Relaxed structures from a DFT study of an adatom of Fe on free-standing monolayer 2H-MoS2

They can include metastable forms and reference structures, such as a clean host or a free molecule. Learned potentials proposed many of the starting structures, and made any amorphous part.

A slab (FeMo36S72, charge -2, net moment 2 μB), relaxed in r2SCAN+rVV10:
109
Lattice="19.0338 0 0 -9.5169 16.4837 0 0 0 19" pbc="T T F"
S -0.008 1.829 7.489
S 3.164 1.826 7.474
S 6.333 1.829 7.462
S 9.514 1.83 7.457
S 12.696 1.832 7.463
S 15.86 1.833 7.471
S -1.582 4.578 7.463
S 1.581 4.576 7.464
S 4.751 4.569 7.463
S 7.927 4.576 7.457
S 11.102 4.578 7.457
S 14.278 4.575 7.461
S -3.171 7.328 7.454
S 0.001 7.324 7.457
S 3.172 7.327 7.455
S 6.343 7.324 7.457
S 9.516 7.325 7.457
S 12.69 7.325 7.456
S -4.756 10.073 7.454
S -1.583 10.074 7.454
S 1.587 10.075 7.455
S 4.76 10.073 7.456
S 7.935 10.076 7.463
S 11.102 10.077 7.461
S -6.343 12.823 7.462
S -3.174 12.822 7.457
S 0.002 12.82 7.455
S 3.179 12.824 7.459
S 6.348 12.826 7.463
S 9.517 12.816 7.47
S -7.938 15.562 7.491
S -4.763 15.563 7.464
S -1.585 15.566 7.455
S 1.588 15.569 7.456
S 4.766 15.568 7.463
S 7.951 15.577 7.511
Mo 0.029 0.019 9.025
Mo 3.181 0.001 9.024
Mo 15.847 0.022 9.026
Mo 4.751 2.742 9.023
Mo 7.927 2.744 9.01
Mo 11.101 2.747 9.01
Mo 1.591 2.753 9.025
Mo 14.277 2.75 9.023
Mo 17.426 2.753 9.03
Mo -3.171 5.501 9.012
Mo 0.001 5.499 9.018
Mo 3.169 5.499 9.012
Mo 6.341 5.492 9.01
Mo 9.515 5.493 9.008
Mo 12.689 5.495 9.01
Mo -4.757 8.242 9.007
Mo -1.585 8.244 9.008
Mo 1.586 8.244 9.009
Mo 4.758 8.242 9.009
Mo 7.93 8.239 9.01
Mo 11.104 8.24 9.01
Mo -6.338 10.986 9.011
Mo -3.169 10.989 9.008
Mo 0.002 10.99 9.008
Mo 3.173 10.989 9.009
Mo 6.342 10.989 9.012
Mo 9.52 10.987 9.022
Mo -4.755 13.733 9.017
Mo -1.584 13.735 9.009
Mo 1.587 13.736 9.009
Mo 4.761 13.738 9.017
Mo 7.943 13.709 9.027
Mo 11.096 13.712 9.03
Mo -3.169 16.477 9.012
Mo 0 16.482 9.008
Mo 3.172 16.48 9.012
S 3.171 1.829 10.588
S 6.343 1.827 10.567
S 9.514 1.829 10.561
S 12.685 1.831 10.566
S 15.851 1.835 10.591
S -1.592 4.595 10.572
S 1.589 4.591 10.572
S 4.754 4.579 10.566
S 7.929 4.577 10.562
S 11.101 4.579 10.562
S 14.274 4.585 10.567
S -3.172 7.333 10.563
S 0 7.332 10.565
S 3.173 7.331 10.564
S 6.342 7.325 10.562
S 9.516 7.323 10.562
S 12.692 7.326 10.561
S -4.753 10.069 10.563
S -1.582 10.075 10.562
S 1.586 10.076 10.562
S 4.755 10.07 10.564
S 7.928 10.068 10.567
S 11.109 10.068 10.566
S -6.334 12.805 10.572
S -3.167 12.818 10.564
S 0.001 12.819 10.562
S 3.172 12.82 10.564
S 6.34 12.811 10.572
S 9.515 12.808 10.592
S -4.747 15.563 10.571
S -1.581 15.564 10.564
S 1.583 15.567 10.563
S 4.748 15.568 10.572
S -0.015 1.922 10.703
S -7.862 15.508 10.702
S 7.879 15.536 10.674
Fe 0.034 0.022 11.546

A slab (FeMo36S72, charge -2), relaxed in r2SCAN+rVV10:
109
Lattice="19.0338 0 0 -9.5169 16.4837 0 0 0 19" pbc="T T F"
S 6.341 1.823 7.636
S 9.522 1.823 7.636
S 4.751 4.574 7.634
S 7.931 4.574 7.627
S 11.111 4.574 7.634
S 3.163 7.326 7.636
S 6.341 7.328 7.627
S 9.521 7.328 7.627
S 12.699 7.326 7.636
S -4.753 10.076 7.641
S -1.586 10.072 7.644
S 1.582 10.076 7.641
S 4.754 10.081 7.636
S 7.931 10.082 7.634
S 11.109 10.081 7.636
S -3.172 12.821 7.643
S 0.001 12.821 7.644
S -1.586 15.562 7.641
S -0.016 1.821 7.743
S 3.159 1.823 7.668
S 12.704 1.823 7.668
S 15.879 1.821 7.744
S -1.585 4.56 7.69
S 1.573 4.57 7.668
S 14.29 4.57 7.668
S -3.164 7.316 7.652
S -0.007 7.316 7.652
S -6.349 12.831 7.651
S 3.177 12.831 7.652
S 6.345 12.836 7.668
S 9.517 12.836 7.668
S -7.946 15.577 7.689
S -4.77 15.566 7.651
S 1.599 15.566 7.652
S 4.775 15.577 7.689
S 7.931 15.587 7.744
Mo 4.767 2.747 9.197
Mo 7.931 2.742 9.185
Mo 11.096 2.747 9.197
Mo 1.597 2.753 9.233
Mo 14.265 2.753 9.233
Mo -3.174 5.503 9.226
Mo 0.002 5.503 9.226
Mo 3.177 5.501 9.198
Mo 6.345 5.494 9.181
Mo 9.518 5.494 9.181
Mo 12.686 5.501 9.197
Mo -4.753 8.246 9.198
Mo -1.586 8.248 9.205
Mo 1.582 8.246 9.198
Mo 4.755 8.244 9.185
Mo 7.931 8.242 9.181
Mo 11.107 8.244 9.185
Mo -6.338 10.99 9.197
Mo -3.169 10.99 9.199
Mo -0.002 10.99 9.199
Mo 3.167 10.99 9.198
Mo 6.341 10.982 9.197
Mo 9.521 10.982 9.197
Mo -7.923 13.729 9.225
Mo -4.752 13.733 9.204
Mo -1.586 13.733 9.199
Mo 1.581 13.733 9.204
Mo 4.752 13.73 9.225
Mo 7.931 13.724 9.233
Mo -6.335 16.48 9.225
Mo -3.17 16.477 9.197
Mo -0.001 16.477 9.197
Mo 3.164 16.481 9.225
Mo 15.881 0.01 9.299
Mo 19.014 0.011 9.299
Mo 17.449 2.725 9.299
S 6.354 1.83 10.747
S 9.509 1.83 10.747
S 4.768 4.583 10.745
S 7.931 4.579 10.735
S 11.095 4.583 10.745
S 3.176 7.333 10.747
S 6.346 7.325 10.735
S 9.517 7.325 10.735
S 12.686 7.333 10.747
S 4.754 10.066 10.747
S 7.931 10.063 10.745
S 11.109 10.066 10.747
S 3.207 1.833 10.773
S 12.656 1.833 10.773
S -1.586 4.593 10.797
S 1.605 4.607 10.773
S 14.257 4.607 10.773
S -3.173 7.341 10.766
S 0.001 7.341 10.766
S -4.755 10.075 10.754
S -1.586 10.079 10.757
S 1.584 10.075 10.754
S -6.331 12.812 10.765
S -3.167 12.817 10.757
S -0.005 12.817 10.757
S 3.16 12.812 10.765
S 6.33 12.79 10.773
S 9.533 12.789 10.773
S -7.918 15.56 10.796
S -4.744 15.561 10.765
S -1.586 15.564 10.754
S 1.573 15.561 10.765
S 4.746 15.56 10.797
S 0.13 1.906 11.012
S 15.732 1.906 11.013
S 7.932 15.417 11.013
Fe 17.448 0.915 11.373

A slab (FeMo36S72, charge -2, net moment 2 μB), relaxed in r2SCAN+rVV10:
109
Lattice="19.0338 0 0 -9.5169 16.4837 0 0 0 19" pbc="T T F"
S 6.343 1.826 7.525
S 9.52 1.826 7.525
S 4.755 4.576 7.523
S 7.932 4.576 7.512
S 11.109 4.576 7.524
S -3.166 7.314 7.546
S -0.004 7.314 7.546
S 3.167 7.326 7.525
S 6.344 7.327 7.512
S 9.52 7.327 7.512
S 12.696 7.327 7.525
S -4.755 10.074 7.532
S -1.585 10.07 7.535
S 1.585 10.074 7.531
S 4.756 10.078 7.525
S 7.932 10.078 7.523
S 11.108 10.077 7.525
S -6.351 12.83 7.546
S -3.174 12.822 7.535
S 0.004 12.822 7.535
S 3.181 12.83 7.546
S -4.77 15.569 7.546
S -1.585 15.565 7.531
S 1.6 15.569 7.546
S -0.014 1.822 7.647
S 3.167 1.824 7.555
S 12.696 1.826 7.555
S 15.876 1.823 7.648
S -1.586 4.545 7.603
S 1.578 4.576 7.555
S 14.285 4.577 7.555
S 6.344 12.828 7.554
S 9.52 12.828 7.555
S -7.959 15.584 7.602
S 4.788 15.584 7.602
S 7.932 15.584 7.648
Mo 3.183 0.001 9.118
Mo 6.347 -0.002 9.084
Mo 12.68 0.004 9.117
Mo 4.769 2.748 9.083
Mo 7.931 2.749 9.069
Mo 11.094 2.748 9.084
Mo 1.617 2.765 9.122
Mo 14.243 2.766 9.123
Mo 0.008 5.501 9.118
Mo 3.179 5.502 9.083
Mo 6.349 5.496 9.064
Mo 9.514 5.496 9.065
Mo 12.684 5.502 9.084
Mo 15.855 5.502 9.118
Mo -4.757 8.244 9.084
Mo -1.585 8.244 9.094
Mo 1.587 8.243 9.084
Mo 4.761 8.241 9.069
Mo 7.932 8.238 9.065
Mo 11.103 8.241 9.07
Mo -6.341 10.988 9.084
Mo -3.17 10.99 9.085
Mo 0 10.99 9.085
Mo 3.171 10.988 9.084
Mo 6.342 10.979 9.083
Mo 9.522 10.979 9.084
Mo -4.755 13.735 9.094
Mo -1.585 13.735 9.084
Mo 1.585 13.735 9.093
Mo 4.758 13.725 9.117
Mo 7.931 13.699 9.123
Mo 11.107 13.726 9.118
Mo -0.001 16.482 9.084
Mo -0.002 0.002 9.195
Mo 15.865 0.001 9.195
Mo -1.584 2.742 9.195
S 6.358 1.835 10.629
S 9.505 1.834 10.629
S 4.774 4.587 10.627
S 7.931 4.582 10.617
S 11.089 4.587 10.627
S 0.006 7.344 10.65
S 3.182 7.334 10.629
S 6.349 7.324 10.617
S 9.515 7.324 10.617
S 12.681 7.335 10.63
S -4.757 10.074 10.636
S -1.585 10.079 10.639
S 1.586 10.073 10.635
S 4.756 10.061 10.629
S 7.932 10.055 10.627
S 11.108 10.061 10.63
S -6.33 12.807 10.65
S -3.167 12.818 10.639
S -0.003 12.818 10.639
S 3.161 12.807 10.65
S -4.739 15.563 10.65
S -1.585 15.567 10.635
S 1.569 15.563 10.65
S 3.216 1.841 10.659
S 12.646 1.841 10.66
S -1.585 4.614 10.687
S 1.617 4.611 10.66
S 14.246 4.612 10.66
S -3.176 7.344 10.65
S 6.332 12.777 10.66
S 9.531 12.778 10.66
S -7.899 15.55 10.688
S 4.728 15.549 10.688
S 0.131 1.906 10.818
S 15.732 1.907 10.817
S 7.932 15.416 10.817
Fe 17.448 0.914 11.488

A slab (FeMo36S72, charge -2, net moment 4 μB), relaxed in r2SCAN+rVV10:
109
Lattice="19.0338 0 0 -9.5169 16.4837 0 0 0 19" pbc="T T F"
S 6.343 1.826 7.525
S 9.52 1.826 7.525
S 4.754 4.576 7.523
S 7.931 4.577 7.512
S 11.108 4.576 7.523
S -3.167 7.314 7.546
S -0.004 7.314 7.545
S 3.167 7.327 7.525
S 6.343 7.327 7.512
S 9.519 7.327 7.512
S 12.695 7.327 7.525
S -4.756 10.075 7.531
S -1.586 10.07 7.535
S 1.584 10.075 7.531
S 4.755 10.078 7.525
S 7.931 10.079 7.523
S 11.107 10.078 7.525
S -6.352 12.831 7.546
S -3.175 12.822 7.535
S 0.003 12.822 7.535
S 3.18 12.831 7.546
S -4.771 15.57 7.545
S -1.586 15.566 7.531
S 1.599 15.57 7.546
S -0.015 1.823 7.647
S 3.166 1.825 7.555
S 12.696 1.825 7.555
S 15.877 1.823 7.648
S -1.586 4.546 7.602
S 1.578 4.576 7.555
S 14.284 4.576 7.555
S 6.343 12.83 7.555
S 9.519 12.83 7.555
S -7.959 15.584 7.601
S 4.787 15.584 7.601
S 7.931 15.585 7.648
Mo 3.182 0.003 9.117
Mo 6.347 -0.001 9.083
Mo 9.515 -0.001 9.084
Mo 12.68 0.002 9.118
Mo 4.768 2.749 9.083
Mo 7.931 2.749 9.069
Mo 11.094 2.749 9.084
Mo 1.617 2.765 9.122
Mo 14.245 2.765 9.123
Mo 0.008 5.501 9.117
Mo 3.179 5.502 9.083
Mo 6.348 5.496 9.064
Mo 9.514 5.496 9.064
Mo 12.683 5.502 9.084
Mo 15.855 5.501 9.118
Mo -4.758 8.244 9.084
Mo -1.586 8.244 9.093
Mo 1.587 8.244 9.083
Mo 4.76 8.241 9.069
Mo 7.931 8.238 9.064
Mo 11.102 8.241 9.069
Mo -6.342 10.988 9.084
Mo -3.171 10.99 9.084
Mo -0.001 10.99 9.084
Mo 3.171 10.988 9.084
Mo 6.342 10.98 9.083
Mo 9.52 10.98 9.084
Mo -4.756 13.735 9.093
Mo -1.586 13.735 9.084
Mo 1.584 13.735 9.093
Mo 4.756 13.727 9.118
Mo 7.931 13.702 9.123
Mo 11.106 13.727 9.117
Mo -0.001 0.001 9.194
Mo 15.862 0 9.194
Mo -1.585 2.745 9.194
S 6.357 1.835 10.629
S 9.505 1.835 10.629
S 4.774 4.588 10.626
S 7.931 4.583 10.616
S 11.088 4.587 10.627
S -3.177 7.344 10.649
S 0.006 7.344 10.649
S 3.182 7.335 10.629
S 6.348 7.324 10.616
S 9.514 7.324 10.616
S 12.681 7.335 10.629
S -4.757 10.074 10.635
S -1.586 10.079 10.638
S 1.586 10.074 10.635
S 4.756 10.061 10.629
S 7.931 10.056 10.627
S 11.107 10.061 10.629
S -6.331 12.807 10.649
S -3.168 12.818 10.638
S -0.004 12.818 10.638
S 3.159 12.807 10.649
S -4.74 15.563 10.649
S -1.586 15.567 10.635
S 1.568 15.563 10.649
S 3.216 1.841 10.659
S 12.646 1.841 10.66
S -1.585 4.615 10.687
S 1.617 4.611 10.659
S 14.246 4.611 10.66
S 6.332 12.778 10.66
S 9.53 12.779 10.66
S -7.899 15.55 10.688
S 4.727 15.549 10.688
S 0.13 1.906 10.816
S 15.733 1.905 10.815
S 7.93 15.42 10.815
Fe 17.448 0.916 11.488

A slab (FeMo36S72, net moment 2 μB), relaxed in HSE06:
109
Lattice="18.902 0 0 -9.451 16.3696 0 0 0 19" pbc="T T F"
S 3.145 1.822 7.296
S 6.295 1.819 7.286
S 9.449 1.818 7.279
S 12.604 1.819 7.286
S 15.753 1.822 7.296
S -0.002 1.859 7.296
S 4.722 4.547 7.285
S 7.873 4.544 7.279
S 11.025 4.544 7.279
S 14.177 4.547 7.285
S -1.58 4.561 7.29
S 1.577 4.561 7.29
S -3.152 7.281 7.279
S -0.002 7.281 7.282
S 3.149 7.281 7.279
S 6.297 7.271 7.279
S 9.449 7.27 7.278
S 12.601 7.271 7.279
S -4.725 10.003 7.279
S -1.577 10.008 7.278
S 1.573 10.008 7.278
S 4.722 10.003 7.279
S 7.871 9.994 7.284
S 11.028 9.994 7.284
S -6.304 12.724 7.286
S -3.156 12.734 7.283
S -0.002 12.735 7.278
S 3.152 12.734 7.283
S 6.3 12.724 7.286
S 9.449 12.705 7.288
S -7.893 15.452 7.322
S -4.736 15.463 7.292
S -1.579 15.461 7.28
S 1.575 15.461 7.28
S 4.733 15.463 7.292
S 7.89 15.452 7.322
Mo 6.301 -0.001 8.832
Mo 9.449 0.001 8.826
Mo 12.598 -0.001 8.832
Mo -0.002 0.071 8.841
Mo 4.724 2.732 8.838
Mo 7.876 2.728 8.828
Mo 11.023 2.728 8.828
Mo 14.175 2.732 8.838
Mo 1.589 2.754 8.849
Mo 17.309 2.754 8.849
Mo -3.155 5.47 8.832
Mo -0.002 5.471 8.837
Mo 3.152 5.47 8.832
Mo 6.3 5.455 8.828
Mo 9.449 5.453 8.826
Mo 12.599 5.455 8.828
Mo -4.727 8.185 8.827
Mo -1.577 8.192 8.828
Mo 1.574 8.192 8.828
Mo 4.723 8.185 8.827
Mo 7.872 8.175 8.827
Mo 11.026 8.175 8.827
Mo -6.295 10.906 8.831
Mo -3.151 10.913 8.827
Mo -0.002 10.917 8.826
Mo 3.147 10.913 8.828
Mo 6.291 10.906 8.831
Mo 9.449 10.892 8.836
Mo -4.728 13.639 8.837
Mo -1.576 13.642 8.827
Mo 1.573 13.642 8.827
Mo 4.725 13.639 8.837
Mo 7.886 13.584 8.841
Mo 11.013 13.584 8.841
Mo 3.159 0.014 8.85
Mo 15.74 0.014 8.85
S 3.158 1.83 10.393
S 6.305 1.819 10.379
S 9.449 1.818 10.375
S 12.593 1.819 10.379
S 15.74 1.83 10.393
S -0.002 1.892 10.411
S 7.876 4.546 10.375
S 11.023 4.546 10.375
S -1.586 4.578 10.386
S 1.583 4.578 10.386
S 4.728 4.555 10.38
S 14.171 4.555 10.38
S -3.154 7.287 10.378
S -0.002 7.291 10.379
S 3.15 7.287 10.378
S 6.298 7.272 10.375
S 9.449 7.268 10.374
S 12.601 7.272 10.375
S -4.722 10 10.377
S -1.575 10.009 10.375
S 1.572 10.009 10.375
S 4.718 10 10.377
S 7.867 9.986 10.378
S 11.032 9.986 10.378
S -6.294 12.713 10.386
S -3.148 12.73 10.377
S -0.002 12.733 10.375
S 3.144 12.73 10.377
S 6.29 12.713 10.386
S 9.449 12.688 10.395
S -7.849 15.436 10.407
S 7.846 15.437 10.406
S -4.716 15.459 10.384
S -1.574 15.459 10.376
S 1.57 15.459 10.376
S 4.713 15.459 10.384
Fe -0.002 0.03 11.722

A slab (FeMo36S72, charge -1, net moment 1 μB), relaxed in HSE06:
109
Lattice="18.902 0 0 -9.451 16.3696 0 0 0 19" pbc="T T F"
S 3.154 1.81 7.429
S 6.298 1.819 7.399
S 9.451 1.819 7.389
S 12.604 1.819 7.399
S 15.748 1.81 7.429
S -1.575 4.538 7.398
S 1.575 4.538 7.398
S 4.723 4.543 7.394
S 7.875 4.546 7.385
S 11.027 4.546 7.385
S 14.179 4.543 7.394
S -3.148 7.275 7.379
S 0 7.271 7.382
S 3.148 7.275 7.379
S 6.3 7.276 7.379
S 9.451 7.277 7.379
S 12.602 7.276 7.379
S -4.721 10.005 7.377
S -1.574 10.006 7.376
S 1.574 10.006 7.376
S 4.721 10.005 7.377
S 7.878 10.012 7.386
S 11.024 10.012 7.386
S -6.298 12.738 7.398
S -3.151 12.737 7.387
S 0 12.734 7.381
S 3.151 12.737 7.387
S 6.298 12.738 7.398
S 9.451 12.743 7.412
S -7.855 15.464 7.443
S -4.726 15.467 7.411
S -1.575 15.461 7.389
S 1.575 15.461 7.389
S 4.726 15.467 7.41
S 7.855 15.464 7.443
S 0 1.767 7.485
Mo 9.451 -0.001 8.936
Mo 7.879 2.73 8.937
Mo 11.023 2.73 8.937
Mo -3.149 5.468 8.937
Mo 0 5.463 8.945
Mo 3.149 5.468 8.937
Mo 6.302 5.461 8.931
Mo 9.451 5.459 8.928
Mo 12.6 5.461 8.931
Mo -4.723 8.187 8.924
Mo -1.574 8.19 8.925
Mo 1.574 8.19 8.925
Mo 4.723 8.187 8.924
Mo 7.875 8.186 8.926
Mo 11.027 8.186 8.926
Mo -6.291 10.906 8.931
Mo -3.146 10.912 8.927
Mo 0 10.913 8.925
Mo 3.146 10.912 8.927
Mo 6.291 10.906 8.931
Mo 9.451 10.912 8.942
Mo -4.715 13.638 8.949
Mo -1.571 13.639 8.933
Mo 1.571 13.64 8.933
Mo 4.715 13.638 8.949
Mo -3.138 16.365 8.946
Mo 3.138 16.365 8.946
Mo 3.187 0.01 8.986
Mo 15.715 0.011 8.986
Mo 4.735 2.735 8.956
Mo 14.167 2.735 8.956
Mo 1.614 2.759 8.972
Mo 17.288 2.758 8.972
Mo -7.864 13.625 8.964
Mo 7.864 13.625 8.964
Mo 9.451 16.268 8.977
S 3.177 1.837 10.519
S 6.316 1.821 10.493
S 9.451 1.82 10.483
S 12.586 1.821 10.493
S 15.725 1.837 10.519
S -1.584 4.584 10.502
S 1.584 4.584 10.502
S 4.731 4.565 10.487
S 7.878 4.553 10.478
S 11.024 4.553 10.478
S 14.171 4.565 10.487
S -3.149 7.288 10.476
S 0 7.289 10.477
S 3.149 7.288 10.476
S 6.299 7.281 10.473
S 9.451 7.278 10.473
S 12.603 7.281 10.473
S -4.717 9.999 10.476
S -1.572 10.005 10.473
S 1.572 10.005 10.473
S 4.717 9.999 10.476
S 7.87 9.998 10.478
S 11.032 9.998 10.478
S -6.281 12.706 10.492
S -3.138 12.723 10.484
S 0 12.726 10.478
S 3.138 12.723 10.484
S 6.281 12.706 10.492
S 9.451 12.715 10.503
S -4.686 15.449 10.508
S 4.686 15.449 10.508
S -1.564 15.454 10.487
S 1.564 15.454 10.487
S 0 1.955 10.619
S -7.755 15.373 10.634
S 7.755 15.373 10.634
Fe 9.451 16.345 11.624

A slab (FeMo36S72, charge -1, net moment 5 μB), relaxed in HSE06:
109
Lattice="18.902 0 0 -9.451 16.3696 0 0 0 19" pbc="T T F"
S 0.001 1.823 7.241
S 3.157 1.822 7.232
S 6.301 1.82 7.229
S 9.452 1.817 7.226
S 12.602 1.82 7.229
S 15.746 1.822 7.232
S -1.575 4.547 7.234
S 1.576 4.546 7.234
S 4.727 4.546 7.229
S 7.877 4.547 7.225
S 11.026 4.548 7.225
S 14.176 4.546 7.229
S -3.151 7.277 7.228
S 0 7.273 7.23
S 3.151 7.276 7.228
S 6.3 7.276 7.226
S 9.451 7.274 7.225
S 12.603 7.276 7.226
S -4.725 10.003 7.228
S -1.574 10.005 7.228
S 1.574 10.004 7.228
S 4.725 10.002 7.228
S 7.877 10.003 7.229
S 11.025 10.003 7.229
S -6.301 12.732 7.235
S -3.152 12.734 7.23
S 0 12.731 7.228
S 3.153 12.733 7.23
S 6.301 12.732 7.234
S 9.451 12.725 7.232
S -7.872 15.458 7.241
S -4.725 15.461 7.234
S -1.573 15.46 7.228
S 1.575 15.46 7.228
S 4.726 15.461 7.234
S 7.873 15.458 7.241
Mo 0 0 8.77
Mo 3.162 0.015 8.783
Mo 6.305 0 8.775
Mo 9.452 0.001 8.772
Mo 12.598 0 8.775
Mo 15.741 0.016 8.783
Mo 1.595 2.73 8.782
Mo 4.73 2.731 8.777
Mo 7.879 2.729 8.772
Mo 11.024 2.729 8.772
Mo 14.173 2.731 8.777
Mo 17.308 2.731 8.782
Mo -3.152 5.46 8.775
Mo 0 5.459 8.779
Mo 3.153 5.459 8.775
Mo 6.303 5.458 8.771
Mo 9.451 5.456 8.77
Mo 12.6 5.459 8.771
Mo -4.726 8.185 8.772
Mo -1.574 8.186 8.773
Mo 1.575 8.185 8.773
Mo 4.726 8.184 8.772
Mo 7.875 8.182 8.771
Mo 11.027 8.182 8.772
Mo -6.299 10.909 8.775
Mo -3.149 10.913 8.774
Mo 0 10.913 8.773
Mo 3.149 10.913 8.773
Mo 6.299 10.909 8.775
Mo 9.451 10.909 8.777
Mo -4.724 13.64 8.779
Mo -1.574 13.64 8.774
Mo 1.575 13.64 8.774
Mo 4.724 13.641 8.779
Mo 7.883 13.624 8.782
Mo 11.018 13.624 8.783
S 0.001 1.836 10.343
S 3.167 1.828 10.333
S 6.307 1.821 10.319
S 9.452 1.818 10.317
S 12.596 1.822 10.319
S 15.736 1.829 10.333
S 7.879 4.549 10.316
S 11.024 4.549 10.316
S -1.579 4.556 10.322
S 1.579 4.556 10.322
S 4.731 4.551 10.319
S 14.172 4.551 10.319
S -3.152 7.279 10.318
S 0 7.278 10.32
S 3.152 7.278 10.318
S 6.3 7.275 10.317
S 9.451 7.272 10.316
S 12.602 7.276 10.317
S -4.724 10 10.319
S -1.573 10.005 10.318
S 1.574 10.004 10.318
S 4.723 10 10.318
S 7.875 9.997 10.319
S 11.026 9.997 10.319
S -6.295 12.724 10.323
S -3.148 12.731 10.32
S 0 12.73 10.318
S 3.148 12.73 10.32
S 6.295 12.724 10.323
S 9.451 12.713 10.333
S -7.861 15.452 10.343
S -4.716 15.459 10.323
S -1.571 15.46 10.319
S 1.572 15.46 10.319
S 4.716 15.459 10.323
S 7.861 15.451 10.343
Fe -0.001 0.001 11.775

A slab (FeMo36S72, charge -2), relaxed in HSE06:
109
Lattice="18.902 0 0 -9.451 16.3696 0 0 0 19" pbc="T T F"
S -0.001 1.824 7.491
S 3.147 1.82 7.498
S 6.294 1.817 7.496
S 9.45 1.818 7.495
S 12.606 1.817 7.497
S 15.753 1.818 7.499
S 4.719 4.544 7.496
S 7.873 4.547 7.496
S 11.027 4.546 7.497
S 14.181 4.544 7.497
S -1.572 4.551 7.489
S 1.57 4.552 7.489
S -3.149 7.279 7.491
S -0.002 7.279 7.49
S 3.146 7.279 7.49
S 6.297 7.277 7.494
S 9.45 7.278 7.496
S 12.602 7.277 7.495
S -4.724 10.006 7.49
S -1.575 10.006 7.489
S 1.571 10.006 7.489
S 4.72 10.005 7.49
S 7.875 10.01 7.495
S 11.024 10.01 7.496
S -6.299 12.736 7.489
S -3.151 12.732 7.49
S -0.002 12.731 7.489
S 3.146 12.732 7.49
S 6.294 12.735 7.488
S 9.449 12.734 7.497
S -7.877 15.461 7.491
S -4.728 15.457 7.489
S -1.576 15.458 7.491
S 1.573 15.458 7.491
S 4.724 15.456 7.489
S 7.871 15.459 7.491
Mo 3.155 0.004 9.037
Mo 15.743 0.001 9.038
Mo 18.898 0.002 8.989
Mo -1.581 2.736 9.038
Mo 1.58 2.735 9.037
Mo 4.722 2.728 9.046
Mo 7.873 2.726 9.041
Mo 11.026 2.726 9.042
Mo 14.178 2.727 9.047
Mo -3.147 5.464 9.039
Mo -0.001 5.465 9.04
Mo 3.145 5.464 9.038
Mo 6.296 5.458 9.041
Mo 9.45 5.457 9.042
Mo 12.603 5.458 9.042
Mo -4.723 8.188 9.039
Mo -1.575 8.19 9.038
Mo 1.572 8.19 9.037
Mo 4.72 8.188 9.039
Mo 7.872 8.188 9.041
Mo 11.027 8.188 9.041
Mo -6.295 10.915 9.038
Mo -3.148 10.914 9.037
Mo -0.002 10.914 9.037
Mo 3.144 10.914 9.037
Mo 6.291 10.914 9.037
Mo 9.449 10.916 9.045
Mo -4.722 13.64 9.039
Mo -1.575 13.639 9.037
Mo 1.57 13.639 9.038
Mo 4.718 13.639 9.04
Mo 7.872 13.634 9.037
Mo 11.025 13.635 9.037
Mo -3.149 16.364 9.038
Mo -0.002 16.366 9.039
Mo 3.146 16.363 9.039
S 3.141 1.815 10.596
S 6.296 1.814 10.587
S 9.449 1.816 10.587
S 12.603 1.813 10.588
S 15.759 1.814 10.596
S 1.572 4.55 10.585
S 4.718 4.549 10.587
S 7.872 4.547 10.587
S 11.027 4.547 10.587
S 14.182 4.548 10.588
S -1.574 4.55 10.586
S -3.148 7.28 10.587
S -0.002 7.28 10.586
S 3.145 7.28 10.586
S 6.296 7.278 10.586
S 9.449 7.279 10.586
S 12.603 7.278 10.587
S -4.722 10.007 10.586
S -1.575 10.006 10.586
S 1.571 10.006 10.586
S 4.719 10.006 10.586
S 7.87 10.01 10.586
S 11.028 10.01 10.587
S -6.301 12.735 10.585
S -3.15 12.732 10.586
S -0.002 12.731 10.586
S 3.146 12.731 10.586
S 6.297 12.733 10.585
S 9.449 12.741 10.596
S -4.728 15.459 10.585
S -1.576 15.456 10.587
S 1.572 15.456 10.587
S 4.724 15.457 10.586
S -0.001 1.856 10.699
S -7.85 15.445 10.696
S 7.844 15.443 10.699
Fe 18.899 0.002 11.512
